Relaxed crystal structures

Ba2Zn2P3 (C2/m), relaxed in r2SCAN+rVV10:
{"group": "C2/m", "cell": {"a": 16.634, "b": 4.239, "c": 11.982, "beta": 126.42}, "sites": [["Ba", "4i", 0.1102, 0, 0.4502], ["Ba", "4i", 0.2296, 0, 0.833], ["Zn", "4i", 0.0846, 0, 0.1392], ["Zn", "4i", 0.4642, 0, 0.1814], ["P", "4i", 0.1006, 0, 0.949], ["P", "4i", 0.361, 0, 0.7258], ["P", "4i", 0.4372, 0, 0.3858]]}
